Relaxed structures: CoAu2Zn5

Films of CoAu2Zn5 with (100) faces were cut to different thicknesses. Each has the bulk's composition, and bare surfaces. Indices refer to the conventional cell of the ordered crystal (I4/mmm). The in-plane lattice was held at the bulk's, and all atoms relaxed.

CoAu2Zn5 (I4/mmm), relaxed in PBEsol:
{"group": "I4/mmm", "cell": {"a": 3.937, "c": 14.37}, "sites": [["Au", "4e", 0, 0, 0.2372], ["Co", "2a", 0, 0, 0], ["Zn", "2b", 0, 0, 0.5], ["Zn", "8g", 0, 0.5, 0.1134]]}

The (100) surface of CoAu2Zn5 (I4/mmm), 3.9 Å film, relaxed in r2SCAN:
16
Lattice="14.4611 0 0 0 3.9574 0 0 0 14.9683" pbc="T T F"
Zn 0 1.979 6.221
Au 4.113 1.979 6.169
Au 10.348 1.979 6.169
Zn 2.186 0 6.369
Zn 12.275 0 6.369
Zn 5.821 0 6.542
Zn 8.641 0 6.542
Co 7.231 1.979 7.435
Co 0 0 7.533
Zn 1.41 1.979 8.427
Zn 13.051 1.979 8.427
Zn 5.045 1.979 8.599
Zn 9.416 1.979 8.599
Zn 7.231 0 8.747
Au 3.118 0 8.799
Au 11.344 0 8.799

The (100) surface of CoAu2Zn5 (I4/mmm), 3.9 Å film, relaxed in PBEsol:
16
Lattice="14.3704 0 0 0 3.9367 0 0 0 14.9683" pbc="T T F"
Zn 0 1.968 6.19
Au 4.033 1.968 6.241
Au 10.338 1.968 6.241
Zn 2.153 0 6.336
Zn 12.217 0 6.336
Zn 5.747 0 6.601
Zn 8.623 0 6.601
Co 7.185 1.968 7.447
Co 0 0 7.522
Zn 1.438 1.968 8.367
Zn 12.932 1.968 8.367
Zn 5.032 1.968 8.633
Zn 9.338 1.968 8.633
Au 3.152 0 8.728
Au 11.218 0 8.728
Zn 7.185 0 8.778

The (100) surface of CoAu2Zn5 (I4/mmm), 5.9 Å film, relaxed in r2SCAN:
24
Lattice="14.4611 0 0 0 3.9574 0 0 0 16.9366" pbc="T T F"
Zn 5.782 0 6.211
Zn 8.679 0 6.211
Au 3.968 1.979 6.367
Au 10.493 1.979 6.367
Zn 1.87 0 6.606
Zn 12.591 0 6.606
Co 7.231 1.979 6.843
Zn 0 1.979 6.884
Co 0 0 8.468
Au 3.696 0 8.468
Zn 7.231 0 8.468
Au 10.765 0 8.468
Zn 1.94 1.979 8.468
Zn 5.489 1.979 8.468
Zn 8.972 1.979 8.468
Zn 12.522 1.979 8.468
Zn 0 1.979 10.053
Co 7.231 1.979 10.093
Zn 1.87 0 10.33
Zn 12.591 0 10.33
Au 3.968 1.979 10.569
Au 10.493 1.979 10.569
Zn 5.782 0 10.725
Zn 8.679 0 10.725

The (100) surface of CoAu2Zn5 (I4/mmm), 5.9 Å film, relaxed in PBEsol:
24
Lattice="14.3704 0 0 0 3.9367 0 0 0 16.9366" pbc="T T F"
Zn 5.715 0 6.25
Zn 8.655 0 6.25
Au 3.885 1.968 6.392
Au 10.486 1.968 6.392
Zn 1.859 0 6.589
Zn 12.512 0 6.589
Co 7.185 1.968 6.843
Zn 0 1.968 6.854
Co 0 0 8.468
Au 3.672 0 8.468
Zn 7.185 0 8.468
Au 10.699 0 8.468
Zn 1.907 1.968 8.468
Zn 5.448 1.968 8.468
Zn 8.922 1.968 8.468
Zn 12.463 1.968 8.468
Zn 0 1.968 10.082
Co 7.185 1.968 10.094
Zn 1.859 0 10.348
Zn 12.512 0 10.348
Au 3.885 1.968 10.544
Au 10.486 1.968 10.544
Zn 5.715 0 10.687
Zn 8.655 0 10.687

The (100) surface of CoAu2Zn5 (I4/mmm), 7.9 Å film, relaxed in r2SCAN:
32
Lattice="14.4611 0 0 0 3.9574 0 0 0 18.9048" pbc="T T F"
Zn 5.93 0 6.364
Zn 8.531 0 6.364
Zn 2.039 0 6.496
Zn 12.422 0 6.496
Zn 0 1.979 6.516
Au 4.279 1.979 6.515
Au 10.182 1.979 6.515
Co 7.231 1.979 7.065
Co 0 0 7.984
Zn 1.853 1.979 8.174
Zn 12.608 1.979 8.174
Au 3.769 0 8.459
Au 10.692 0 8.459
Zn 7.231 0 8.823
Zn 5.634 1.979 8.882
Zn 8.827 1.979 8.882
Zn 1.596 0 10.023
Zn 12.865 0 10.023
Zn 0 1.979 10.082
Au 3.462 1.979 10.446
Au 10.999 1.979 10.446
Zn 5.378 0 10.731
Zn 9.083 0 10.731
Co 7.231 1.979 10.921
Co 0 0 11.84
Au 2.952 0 12.389
Zn 7.231 0 12.389
Au 11.509 0 12.389
Zn 5.192 1.979 12.409
Zn 9.269 1.979 12.409
Zn 1.301 1.979 12.541
Zn 13.16 1.979 12.541

The (100) surface of CoAu2Zn5 (I4/mmm), 7.9 Å film, relaxed in PBEsol:
32
Lattice="14.3704 0 0 0 3.9367 0 0 0 18.9048" pbc="T T F"
Zn 5.871 0 6.385
Zn 8.499 0 6.385
Zn 2.032 0 6.493
Zn 12.338 0 6.493
Zn 0 1.968 6.515
Au 4.208 1.968 6.532
Au 10.163 1.968 6.532
Co 7.185 1.968 7.059
Co 0 0 8.011
Zn 1.836 1.968 8.186
Zn 12.535 1.968 8.186
Au 3.743 0 8.469
Au 10.627 0 8.469
Zn 7.185 0 8.81
Zn 5.589 1.968 8.864
Zn 8.781 1.968 8.864
Zn 1.596 0 10.04
Zn 12.774 0 10.04
Zn 0 1.968 10.095
Au 3.442 1.968 10.436
Au 10.929 1.968 10.436
Zn 5.349 0 10.719
Zn 9.021 0 10.719
Co 7.185 1.968 10.894
Co 0 0 11.846
Au 2.978 0 12.373
Zn 7.185 0 12.39
Au 11.393 0 12.373
Zn 5.153 1.968 12.412
Zn 9.217 1.968 12.412
Zn 1.314 1.968 12.52
Zn 13.056 1.968 12.52

The (100) surface of CoAu2Zn5 (I4/mmm), 9.8 Å film, relaxed in r2SCAN:
40
Lattice="14.4611 0 0 0 3.9574 0 0 0 20.8731" pbc="T T F"
Zn 5.758 0 6.262
Zn 8.703 0 6.262
Au 3.987 1.979 6.406
Au 10.474 1.979 6.406
Zn 1.87 0 6.534
Zn 12.591 0 6.534
Zn 0 1.979 6.683
Co 7.231 1.979 6.833
Co 0 0 8.327
Au 3.533 0 8.482
Zn 7.231 0 8.459
Au 10.928 0 8.482
Zn 1.725 1.979 8.497
Zn 5.53 1.979 8.508
Zn 8.931 1.979 8.508
Zn 12.736 1.979 8.497
Zn 1.587 0 10.437
Zn 5.583 0 10.437
Zn 8.878 0 10.437
Zn 12.874 0 10.437
Zn 0 1.979 10.437
Au 3.738 1.979 10.437
Co 7.231 1.979 10.437
Au 10.723 1.979 10.437
Au 3.533 0 12.391
Zn 7.231 0 12.414
Au 10.928 0 12.391
Zn 1.725 1.979 12.377
Zn 5.53 1.979 12.365
Zn 8.931 1.979 12.365
Zn 12.736 1.979 12.377
Co 0 0 12.546
Co 7.231 1.979 14.04
Zn 0 1.979 14.19
Zn 1.87 0 14.34
Zn 12.591 0 14.34
Au 3.987 1.979 14.467
Au 10.474 1.979 14.467
Zn 5.758 0 14.611
Zn 8.703 0 14.611

The (100) surface of CoAu2Zn5 (I4/mmm), 9.8 Å film, relaxed in PBEsol:
40
Lattice="14.3704 0 0 0 3.9367 0 0 0 20.8731" pbc="T T F"
Zn 5.677 0 6.319
Zn 8.694 0 6.319
Au 3.881 1.968 6.447
Au 10.489 1.968 6.447
Zn 1.848 0 6.529
Zn 12.523 0 6.529
Zn 0 1.968 6.66
Co 7.185 1.968 6.851
Co 0 0 8.355
Au 3.501 0 8.502
Zn 7.185 0 8.471
Au 10.869 0 8.502
Zn 1.705 1.968 8.488
Zn 5.48 1.968 8.509
Zn 8.89 1.968 8.509
Zn 12.666 1.968 8.488
Zn 1.586 0 10.437
Zn 5.54 0 10.437
Zn 8.831 0 10.437
Zn 12.785 0 10.437
Zn 0 1.968 10.437
Au 3.703 1.968 10.437
Co 7.185 1.968 10.437
Au 10.668 1.968 10.437
Au 3.501 0 12.371
Zn 7.185 0 12.402
Au 10.869 0 12.371
Zn 1.705 1.968 12.385
Zn 5.48 1.968 12.364
Zn 8.89 1.968 12.364
Zn 12.666 1.968 12.385
Co 0 0 12.518
Co 7.185 1.968 14.022
Zn 0 1.968 14.213
Zn 1.848 0 14.344
Zn 12.523 0 14.344
Au 3.881 1.968 14.426
Au 10.489 1.968 14.426
Zn 5.677 0 14.554
Zn 8.694 0 14.554
